Relaxed surfaces of Bi5Nb3O16 (P2)

Miller indices refer to the conventional cell with roughly a = 5.1 Å, b = 5.7 Å, c = 11.8 Å, beta = 90.3°. A slab's termination, or an adsorbate's site, needn't be the most stable one. Unless it was free, the lattice is the bulk crystal's, which may come from another functional.

A (001) slab (10 Bi, 6 Nb and 32 O atoms), relaxed in r2SCAN with the first 14 atoms held:
48
Lattice="5.7246 0 0 0 10.0661 0 0 0 26.5272" pbc="T T F"
O 4.966 1.22 11.152
O 4.966 6.254 11.152
O 0.433 3.274 12.099
O 0.433 8.307 12.099
O 3.32 4.071 12.236
O 3.32 9.104 12.236
Bi 4.294 2.506 13.302
Bi 4.294 7.539 13.302
Bi 1.398 4.726 13.358
Bi 1.398 9.759 13.358
O 2.349 3.151 14.457
O 5.25 4.036 14.482
O 2.349 8.184 14.457
O 5.25 9.069 14.482
Bi 4.059 2.587 8.059
Bi 4.059 7.62 8.059
O 3.316 0.716 8.509
O 3.316 5.749 8.509
O 0.264 1.7 8.629
O 0.264 6.733 8.629
O 2.354 3.314 9.602
O 5.023 3.698 9.631
O 2.354 8.347 9.602
O 5.023 8.731 9.631
Nb 0.773 2.308 10.317
Nb 0.773 7.341 10.317
Bi 3.567 4.953 10.387
Bi 3.567 9.986 10.387
O 1.93 0.995 11.109
O 1.93 6.028 11.109
O 0.871 0.999 15.587
O 3.819 1.25 15.62
O 0.871 6.032 15.587
O 3.819 6.283 15.62
Nb 2.128 2.185 16.183
Nb 2.128 7.218 16.183
Nb 4.874 4.844 16.34
Nb 4.874 9.877 16.34
O 0.829 3.548 16.81
O 0.829 8.581 16.81
O 3.427 3.833 16.976
O 3.427 8.866 16.976
O 5.445 0.401 18.029
O 2.353 1.447 17.954
O 5.445 5.434 18.029
O 2.353 6.48 17.954
Bi 1.663 4.604 18.479
Bi 1.663 9.637 18.479

A (001) slab (10 Bi, 6 Nb and 32 O atoms), relaxed in r2SCAN with the first 20 atoms held:
48
Lattice="5.033 0 0 0 11.4492 0 0 0 26.5835" pbc="T T F"
O 1.763 2.349 11.501
O 0.878 5.25 11.526
O 1.763 8.073 11.501
O 0.878 10.975 11.526
O 3.853 0.801 12.646
O 3.817 3.654 12.645
O 3.853 6.525 12.646
O 3.817 9.378 12.645
Nb 2.576 1.98 13.292
Nb 0.06 4.833 13.292
Nb 2.576 7.704 13.292
Nb 0.06 10.558 13.292
O 1.299 0.801 13.938
O 1.335 3.654 13.938
O 1.299 6.525 13.938
O 1.335 9.378 13.938
O 3.389 2.349 15.082
O 4.274 5.25 15.057
O 3.389 8.073 15.082
O 4.274 10.975 15.057
O 3.677 1.363 6.616
Bi 4.868 2.952 7.37
O 2.204 10.378 7.556
Nb 2.636 0.571 8.002
O 0.954 1.493 8.397
O 3.428 2.843 8.831
O 1.146 8.196 8.877
O 1.094 4.915 8.987
O 3.456 0.074 9.602
O 3.624 6.916 9.715
Bi 2.833 9.038 9.869
Bi 0.563 6.649 10.032
Bi 2.654 4.122 10.437
Bi 4.968 1.229 10.74
Bi 0.184 6.954 15.844
Bi 2.498 9.847 16.146
Bi 4.589 0.924 16.551
Bi 2.319 3.313 16.715
O 1.528 1.191 16.869
O 1.696 5.799 16.982
O 4.058 10.639 17.596
O 4.006 2.471 17.706
O 1.724 8.568 17.752
O 4.198 7.217 18.187
Nb 2.516 6.295 18.582
O 2.948 4.653 19.027
Bi 0.284 8.677 19.214
O 1.475 7.088 19.967

A (001) slab (10 Bi, 6 Nb and 32 O atoms), relaxed in r2SCAN with the first 20 atoms held:
48
Lattice="7.6225 0 0 0.976 7.5598 0 0 0 25.6369" pbc="T T F"
Bi 1.253 0.692 11.208
Bi 4.894 0.937 11.152
Bi 5.552 4.472 11.208
Bi 1.571 4.717 11.152
O 3.007 0.137 12.307
O 4.601 2.718 12.333
O 7.306 3.917 12.307
O 1.278 6.498 12.333
O 7.524 1.325 13.452
O 2.02 3.236 13.451
O 4.2 5.105 13.452
O 6.319 7.016 13.451
Nb 3.748 3.057 14.098
Nb 7.566 3.063 14.098
Nb 4.242 6.843 14.098
Nb 8.047 6.837 14.098
O 3.704 1.321 14.745
O 5.837 3.244 14.744
O 8.003 5.101 14.745
O 2.513 7.024 14.744
O 7.187 3.533 7.071
O 2.093 5.446 7.166
O 4.65 2.356 7.544
O 2.365 0.47 7.572
Bi 7.34 5.708 7.75
O 6.739 0.472 8.065
Nb 6.484 2.269 8.2
O 5.143 5.797 8.177
Nb 3.329 6.241 8.222
Bi 2.756 2.404 8.36
O 0.838 2.423 9.165
O 3.195 4.204 9.292
O 7.477 5.261 9.868
O 5.91 2.662 10.029
O 2.559 6.544 9.982
O 3.17 1.396 10.1
O 6.792 0.186 15.828
O 3.457 3.97 15.816
O 5.087 6.433 15.846
O 0.779 2.655 15.85
Bi 1.017 0.967 17.09
Bi 5.307 4.744 17.087
Bi 5.25 0.48 17.237
Bi 1.911 4.272 17.223
O 2.239 2.411 18.09
O 6.542 6.173 18.093
O 6.927 1.389 18.194
O 3.588 5.193 18.173

A (101) slab (15 Bi, 9 Nb and 48 O atoms), relaxed in r2SCAN with the first 30 atoms held:
72
Lattice="5.7246 0 0 0 12.7855 0 0 0 28.7528" pbc="T T F"
O 3.654 1.45 12.036
O 2.043 7.792 12.047
O 0.801 1.436 12.07
O 4.966 7.658 12.066
Bi 4.294 5.179 12.426
Bi 1.398 11.625 12.47
O 2.349 3.865 12.578
O 3.32 10.338 12.644
O 0.433 9.905 13.327
O 5.25 3.501 13.385
Nb 4.833 1.557 13.462
Nb 0.763 7.95 13.462
O 5.25 12.398 13.539
O 0.433 5.995 13.598
O 3.32 5.561 14.28
O 2.349 12.034 14.347
Bi 1.398 4.274 14.454
Bi 4.294 10.72 14.498
O 0.801 1.677 14.855
O 3.654 1.664 14.888
O 2.043 8.107 14.877
O 4.966 8.241 14.859
Nb 1.98 0.59 15.785
Bi 3.632 6.982 15.785
O 4.966 5.723 16.712
O 2.043 5.858 16.694
O 0.801 12.288 16.716
O 3.654 12.301 16.683
Bi 4.294 3.245 17.072
Bi 1.398 9.691 17.117
O 3.358 2.892 7.649
O 2.074 6.125 7.622
Bi 3.619 7.501 7.582
O 2.327 9.284 7.625
O 3.364 12.401 7.646
Bi 1.973 1.185 7.662
O 0.438 11.519 8.218
O 5.168 5.109 8.307
O 5.511 1.549 8.668
O 0.136 8.085 8.808
Nb 1.006 9.809 8.808
Nb 4.68 3.377 8.859
Bi 4.535 12.484 9.317
Bi 1.058 6.156 9.407
O 3.222 7.45 9.647
O 2.453 1.161 9.714
O 0.837 3.52 10.069
O 4.875 10.192 10.053
O 2.014 10.114 10.341
O 3.677 3.641 10.357
Nb 1.991 2.489 11.132
Bi 3.632 8.884 11.127
O 2.338 1.858 17.266
O 3.332 8.397 17.345
O 5.263 1.562 17.963
O 0.466 4.019 18.033
O 0.456 7.974 17.991
Nb 4.911 12.406 18.03
Nb 0.893 5.955 18.185
O 5.311 10.501 18.285
O 3.342 3.495 19.013
Bi 4.416 8.52 19.128
O 2.263 10.039 19.067
Bi 1.238 2.384 19.153
O 2.088 5.941 19.527
O 4.981 6.251 19.483
O 0.816 0.056 19.564
O 3.789 12.533 19.585
Nb 2.187 11.642 20.093
Bi 4.117 4.689 20.545
O 0.094 3.371 20.687
O 2.179 11.259 21.771

A (110) slab (15 Bi, 9 Nb and 48 O atoms), relaxed in r2SCAN with the first 28 atoms held:
72
Lattice="7.6225 0 0 -0.0786 11.8038 0 0 0 25.9194" pbc="T T F"
Bi 5.395 8.826 10.933
Bi 1.635 2.991 10.97
Bi 5.225 3.049 11.17
Bi 1.413 8.884 11.177
O 3.542 1.793 11.633
O 0.224 5.295 11.588
O 4.043 6.588 11.582
O 7.271 9.954 11.701
O 1.29 0.852 12.395
O 4.916 11.161 12.436
Nb 3.211 0.047 12.522
Bi 7.027 0.047 12.526
O 6.236 1.94 12.939
O 4.899 4.161 12.972
O 1.121 7.717 12.967
O 2.306 10.101 12.976
Nb 0.267 5.955 13.319
Nb 4.085 5.955 13.325
O 2.356 5.31 13.511
O 6.162 6.603 13.493
O 0.04 4.196 14.222
O 3.825 7.752 14.166
O 3.349 0.749 14.297
O 7.065 11.059 14.419
Bi 5.934 3.02 14.75
Bi 2.072 8.855 14.712
Bi 1.902 3.077 14.95
Bi 5.713 8.913 14.957
Bi 1.22 3.859 7.522
Bi 4.708 9.09 7.572
O 2.973 10.197 7.556
O 7.06 1.801 7.777
O 0.128 5.8 7.782
O 3 5.041 7.976
O 4.648 0.645 8.367
O 0.586 11.26 8.6
Bi 2.694 0.03 8.784
Nb 6.582 0.416 8.759
O 2.145 2.039 9.015
O 4.216 7.778 9.112
O 5.709 10.091 9.094
O 0.454 3.964 9.432
O 5.583 5.447 9.626
Nb 3.493 5.901 9.558
Nb 7.383 5.904 9.606
O 1.805 6.567 9.901
O 7.084 7.742 10.244
O 6.7 0.97 10.541
O 3.331 4.229 10.559
O 2.806 10.979 10.6
O 0.253 1.814 15.29
O 0.574 6.786 15.312
O 3.999 10.043 15.254
O 4.392 5.235 15.373
O 5.622 0.89 16.144
O 1.684 11.192 16.125
Bi 3.774 0.005 16.325
Nb 7.595 0.169 16.406
O 3.018 1.988 16.741
O 6.638 10.148 16.756
O 1.306 4.122 16.857
O 4.987 7.872 16.929
Nb 4.507 5.819 17.092
Nb 0.661 6.314 17.095
O 6.417 5.545 17.349
O 2.612 6.455 17.368
O 0.325 0.899 17.967
O 0.184 7.757 18.009
O 4.133 10.81 18.09
O 4.038 4.343 18.179
Bi 2.331 3.089 18.346
Bi 5.637 9.309 18.353

A (112) slab (20 Bi, 12 Nb and 64 O atoms), relaxed in r2SCAN with the first 36 atoms held:
96
Lattice="7.6225 0 0 -1.0546 13.9688 0 0 0 27.3739" pbc="T T F"
Nb 3.132 6.624 11.723
Bi 6.948 6.622 11.727
Bi 2.072 2.92 11.944
O 3.463 8.574 11.92
Bi 1.556 9.94 12.011
O 1.212 7.37 12.052
Bi 5.713 2.836 12.181
Bi 5.146 9.88 12.211
O 3.285 11.215 12.205
O 5.601 12.536 12.209
Nb -0.293 13.179 12.402
Nb 3.512 13.182 12.397
O 7.065 4.932 12.89
O 1.784 13.633 12.894
O 5.42 0.887 13.054
O 6.157 7.991 13.099
O 3.948 3.452 13.201
O 3.271 6.254 13.596
O 0.145 11.543 13.778
O 0.502 0.267 14.081
O 4.82 9.841 14.328
O 6.605 2.886 14.352
O 1.592 4.069 14.472
O 3.964 12.633 14.473
Nb -0.191 4.603 14.917
Bi 3.625 4.601 14.921
Bi 6.371 0.898 15.138
O 0.14 6.552 15.114
O 5.511 5.349 15.246
Bi 5.855 7.919 15.205
Bi 2.389 0.815 15.375
Bi 1.823 7.859 15.405
O -0.039 9.193 15.399
O 2.278 10.515 15.403
Nb 0.189 11.161 15.591
Nb 4.007 11.158 15.596
O 0.089 2.216 7.531
O 0.818 5.264 7.468
O -0.172 9.51 7.763
O 4.75 0.516 7.903
O 5.981 7.086 7.882
Bi 6.419 5.095 8.185
O 4.17 9.236 8.234
Bi 2.195 8.495 8.304
O 3.55 3.579 8.455
Nb 5.992 8.837 8.663
Bi 4.363 12.597 8.757
O 6.291 13.453 8.813
O 2.253 0.956 8.94
Bi 0.19 11.65 9.047
Nb 0.117 1.461 9.091
Nb 3.904 1.708 9.06
Bi 1.925 4.773 9.095
O 2.688 6.736 9.509
O 5.934 10.825 9.452
O 6.02 2.015 9.697
O 1.721 9.839 9.828
O 1.029 3.099 9.95
O -0.127 5.555 9.951
O 6.51 8.308 10.415
O 3.545 13.492 10.502
O 3.772 2.175 10.963
O 0.52 11.824 11.133
O 2.414 4.871 11.161
O 4.889 6.149 11.245
O 0.696 0.675 11.265
O 3.794 2.862 15.953
O 6.067 11.415 16.061
O 0.894 12.849 16.244
O 0.651 1.544 16.372
O 2.902 5.997 16.367
O -0.126 4.317 16.813
O 4.315 9.291 17.102
O 3.767 12.08 17.241
O 1.133 7.711 17.43
O 3.208 0.78 17.539
O 5.978 2.02 17.632
O 0.658 10.609 17.708
Nb 4.145 2.39 18.193
Bi 0.333 2.556 18.23
O 2.272 3.411 18.251
O 4.582 4.472 18.261
Bi 6.379 5.571 18.315
Bi 2.777 5.603 18.475
Nb 0.764 9.083 18.638
Bi 0.962 13.248 18.579
Nb 4.427 8.99 18.886
O 4.455 7.059 19.024
Bi 4.483 12.649 19.127
O 6.653 8.672 19.185
O 0.752 0.938 19.335
O 7.296 4.11 19.48
O 2.507 9.012 19.466
O 4.795 10.628 19.716
O 2.586 12.77 19.818
O 4.261 1.975 19.856
